Relaxed surfaces of Ti3O3N2 (Cmcm)

Miller indices refer to the conventional cell with roughly a = 3.8 Å, b = 9.8 Å, c = 9.8 Å. A slab's termination, or an adsorbate's site, needn't be the most stable one. Unless it was free, the lattice is the bulk crystal's, which may come from another functional.

A (110) slab with H added as an adsorbate (1 H, 12 N, 18 O and 18 Ti atoms, net moment 1 μB), relaxed in r2SCAN with the first 32 atoms held:
49
Lattice="5.2341 0 0 0 9.8323 0 0 0 23.9845" pbc="T T F"
N 1.237 5.675 6.131
N 1.237 9.073 6.131
O 1.839 2.458 6.404
Ti 2.058 7.374 6.673
Ti 2.507 0.546 6.81
Ti 2.507 4.37 6.81
O 3.527 6.084 7.058
O 3.527 8.665 7.058
O 4.387 1.156 7.206
O 4.387 3.76 7.206
Ti 5.216 5.464 7.607
Ti 5.216 9.285 7.607
Ti 0.501 2.458 7.79
O 0.93 7.374 8.13
N 1.489 0.731 8.311
N 1.489 4.185 8.311
N 4.909 5.675 9.645
N 4.909 9.074 9.645
O 0.209 2.458 9.809
Ti 0.614 7.374 10.127
Ti 1.142 0.501 10.277
Ti 1.142 4.415 10.277
O 2.033 6.08 10.626
O 2.033 8.668 10.626
O 2.878 1.164 10.858
O 2.878 3.752 10.858
Ti 3.769 5.417 11.208
Ti 3.769 9.331 11.208
Ti 4.296 2.458 11.357
O 4.702 7.374 11.675
N 0.001 0.759 11.839
N 0.001 4.157 11.839
N 3.415 5.625 13.176
N 3.424 9.143 13.189
O 3.968 2.434 13.361
Ti 4.394 7.367 13.675
Ti 5.008 0.558 13.806
Ti 4.937 4.38 13.843
O 0.553 8.678 14.229
O 0.523 6.057 14.279
O 1.387 3.733 14.414
O 1.381 1.139 14.53
Ti 2.399 5.484 14.68
Ti 2.396 9.193 14.678
Ti 2.854 2.541 14.815
O 2.977 7.375 15.119
N 3.677 4.143 15.376
N 3.708 0.767 15.472
H 4.278 0.664 16.308

A (110) slab with H added as an adsorbate (1 H, 12 N, 18 O and 18 Ti atoms, net moment 1 μB), relaxed in HSE06+D4 with the first 32 atoms held:
49
Lattice="5.2341 0 0 0 9.8323 0 0 0 23.9845" pbc="T T F"
N 1.237 5.675 6.131
N 1.237 9.073 6.131
O 1.839 2.458 6.404
Ti 2.058 7.374 6.673
Ti 2.507 0.546 6.81
Ti 2.507 4.37 6.81
O 3.527 6.084 7.058
O 3.527 8.665 7.058
O 4.387 1.156 7.206
O 4.387 3.76 7.206
Ti 5.216 5.464 7.607
Ti 5.216 9.285 7.607
Ti 0.501 2.458 7.79
O 0.93 7.374 8.13
N 1.489 0.731 8.311
N 1.489 4.185 8.311
N 4.909 5.675 9.645
N 4.909 9.074 9.645
O 0.209 2.458 9.809
Ti 0.614 7.374 10.127
Ti 1.142 0.501 10.277
Ti 1.142 4.415 10.277
O 2.033 6.08 10.626
O 2.033 8.668 10.626
O 2.878 1.164 10.858
O 2.878 3.752 10.858
Ti 3.769 5.417 11.208
Ti 3.769 9.331 11.208
Ti 4.296 2.458 11.357
O 4.702 7.374 11.675
N 0.001 0.759 11.839
N 0.001 4.157 11.839
N 3.427 5.655 13.132
N 3.485 9.102 13.162
O 3.94 2.445 13.299
Ti 4.375 7.423 13.656
Ti 4.957 0.516 13.815
Ti 4.938 4.407 13.82
O 0.536 6.066 14.195
O 1.371 1.162 14.446
O 1.364 3.757 14.38
O 0.458 8.669 14.363
Ti 2.394 5.496 14.598
Ti 2.83 2.551 14.731
Ti 2.312 9.257 14.69
O 3.045 7.312 15.033
N 3.653 4.162 15.283
N 3.723 0.868 15.409
H 4.231 0.79 16.282

A (110) slab (12 N, 18 O and 18 Ti atoms), relaxed in HSE06+D4 with the first 32 atoms held:
48
Lattice="5.2341 0 0 0 9.8323 0 0 0 23.9845" pbc="T T F"
N 1.237 5.675 6.131
N 1.237 9.073 6.131
O 1.839 2.458 6.404
Ti 2.058 7.374 6.673
Ti 2.507 0.546 6.81
Ti 2.507 4.37 6.81
O 3.527 6.084 7.058
O 3.527 8.665 7.058
O 4.387 1.156 7.206
O 4.387 3.76 7.206
Ti 5.216 5.464 7.607
Ti 5.216 9.285 7.607
Ti 0.501 2.458 7.79
O 0.93 7.374 8.13
N 1.489 0.731 8.311
N 1.489 4.185 8.311
N 4.909 5.675 9.645
N 4.909 9.074 9.645
O 0.209 2.458 9.809
Ti 0.614 7.374 10.127
Ti 1.142 0.501 10.277
Ti 1.142 4.415 10.277
O 2.033 6.08 10.626
O 2.033 8.668 10.626
O 2.878 1.164 10.858
O 2.878 3.752 10.858
Ti 3.769 5.417 11.208
Ti 3.769 9.331 11.208
Ti 4.296 2.458 11.357
O 4.702 7.374 11.675
N 0.001 0.759 11.839
N 0.001 4.157 11.839
N 3.444 5.652 13.15
N 3.444 9.096 13.15
O 3.993 2.458 13.326
Ti 4.426 7.374 13.672
Ti 4.933 0.543 13.847
Ti 4.933 4.373 13.847
O 0.531 6.066 14.24
O 0.531 8.682 14.24
O 1.387 1.162 14.375
O 1.387 3.754 14.375
Ti 2.409 5.456 14.62
Ti 2.409 9.292 14.62
Ti 2.843 2.458 14.749
O 3.075 7.374 15.022
N 3.66 0.765 15.289
N 3.66 4.151 15.289

A (110) slab with H added as an adsorbate (1 H, 12 N, 18 O and 18 Ti atoms, net moment 1 μB), relaxed in HSE06+D4 with the first 32 atoms held:
49
Lattice="5.2341 0 0 0 9.8323 0 0 0 23.9845" pbc="T T F"
N 1.237 5.675 6.131
N 1.237 9.073 6.131
O 1.839 2.458 6.404
Ti 2.058 7.374 6.673
Ti 2.507 0.546 6.81
Ti 2.507 4.37 6.81
O 3.527 6.084 7.058
O 3.527 8.665 7.058
O 4.387 1.156 7.206
O 4.387 3.76 7.206
Ti 5.216 5.464 7.607
Ti 5.216 9.285 7.607
Ti 0.501 2.458 7.79
O 0.93 7.374 8.13
N 1.489 0.731 8.311
N 1.489 4.185 8.311
N 4.909 5.675 9.645
N 4.909 9.074 9.645
O 0.209 2.458 9.809
Ti 0.614 7.374 10.127
Ti 1.142 0.501 10.277
Ti 1.142 4.415 10.277
O 2.033 6.08 10.626
O 2.033 8.668 10.626
O 2.878 1.164 10.858
O 2.878 3.752 10.858
Ti 3.769 5.417 11.208
Ti 3.769 9.331 11.208
Ti 4.296 2.458 11.357
O 4.702 7.374 11.675
N 0.001 0.759 11.839
N 0.001 4.157 11.839
N 3.426 5.61 13.146
N 3.433 9.159 13.16
O 3.987 2.43 13.326
Ti 4.412 7.367 13.701
Ti 5.036 0.543 13.798
Ti 4.955 4.392 13.826
O 0.584 8.707 14.207
O 0.551 6.027 14.262
O 1.408 3.729 14.358
O 1.402 1.149 14.485
Ti 2.415 5.489 14.629
Ti 2.418 9.187 14.631
Ti 2.858 2.55 14.749
O 2.922 7.377 15.098
N 3.681 4.133 15.316
N 3.725 0.771 15.408
H 4.256 0.673 16.267

A (110) slab (8 N, 12 O and 12 Ti atoms), relaxed in RPBE:
32
Lattice="5.3181 0 0 0 10.0041 0 0 0 20.4817" pbc="T T F"
N 1.268 5.792 7.389
N 1.268 9.214 7.389
O 1.867 2.501 7.629
Ti 2.09 7.503 7.989
Ti 2.548 0.523 8.075
Ti 2.548 4.479 8.075
O 3.588 6.186 8.331
O 3.588 8.82 8.331
O 4.477 1.172 8.405
O 4.477 3.83 8.405
Ti 5.309 5.523 8.842
Ti 5.309 9.483 8.842
Ti 0.535 2.501 8.975
O 0.981 7.503 9.461
N 1.514 0.741 9.581
N 1.514 4.261 9.581
N 4.947 5.744 10.901
N 4.947 9.263 10.901
O 0.162 2.501 11.021
Ti 0.608 7.503 11.506
Ti 1.152 0.521 11.64
Ti 1.152 4.481 11.64
O 1.985 6.174 12.077
O 1.985 8.832 12.077
O 2.873 1.184 12.15
O 2.873 3.818 12.15
Ti 3.913 5.525 12.407
Ti 3.913 9.481 12.407
Ti 4.371 2.501 12.493
O 4.594 7.503 12.853
N 5.193 0.79 13.093
N 5.193 4.212 13.093

A (110) slab with H added as an adsorbate (1 H, 8 N, 12 O and 12 Ti atoms, net moment 1 μB), relaxed in RPBE with the first 16 atoms held:
33
Lattice="5.3181 0 0 0 10.0041 0 0 0 20.4817" pbc="T T F"
N 1.268 5.792 6.139
N 1.268 9.214 6.139
O 1.867 2.501 6.379
Ti 2.09 7.503 6.739
Ti 2.548 0.523 6.825
Ti 2.548 4.479 6.825
O 3.588 6.186 7.081
O 3.588 8.82 7.081
O 4.477 1.172 7.155
O 4.477 3.83 7.155
Ti 5.309 5.523 7.592
Ti 5.309 9.483 7.592
Ti 0.535 2.501 7.725
O 0.981 7.503 8.211
N 1.514 0.741 8.331
N 1.514 4.261 8.331
N 4.943 5.73 9.647
N 4.94 9.29 9.659
O 0.15 2.478 9.777
Ti 0.594 7.493 10.216
Ti 1.247 0.534 10.332
Ti 1.165 4.494 10.356
O 1.986 6.161 10.823
O 2.02 8.83 10.759
O 2.879 3.805 10.891
O 2.864 1.159 11.014
Ti 4.371 2.594 11.244
Ti 3.914 5.563 11.165
Ti 3.914 9.358 11.162
O 4.492 7.507 11.631
N 5.198 4.202 11.862
N 5.232 0.797 11.951
H 0.43 0.721 12.833

A (110) slab with H added as an adsorbate (1 H, 8 N, 12 O and 12 Ti atoms, net moment 1 μB), relaxed in RPBE with the first 16 atoms held:
33
Lattice="5.3181 0 0 0 10.0041 0 0 0 20.4817" pbc="T T F"
N 1.268 5.792 6.139
N 1.268 9.214 6.139
O 1.867 2.501 6.379
Ti 2.09 7.503 6.739
Ti 2.548 0.523 6.825
Ti 2.548 4.479 6.825
O 3.588 6.186 7.081
O 3.588 8.82 7.081
O 4.477 1.172 7.155
O 4.477 3.83 7.155
Ti 5.309 5.523 7.592
Ti 5.309 9.483 7.592
Ti 0.535 2.501 7.725
O 0.981 7.503 8.211
N 1.514 0.741 8.331
N 1.514 4.261 8.331
N 4.93 5.761 9.679
N 4.93 9.246 9.678
O 0.171 2.501 9.777
Ti 0.691 7.503 10.156
Ti 1.128 0.521 10.356
Ti 1.128 4.481 10.356
O 1.986 6.17 10.85
O 2.87 1.198 10.878
O 2.868 3.805 10.883
O 1.985 8.837 10.852
Ti 3.884 5.438 11.166
Ti 3.884 9.569 11.165
Ti 4.379 2.501 11.251
N 5.188 0.805 11.867
N 5.189 4.196 11.867
O 4.564 7.504 11.856
H 5.075 7.504 12.683
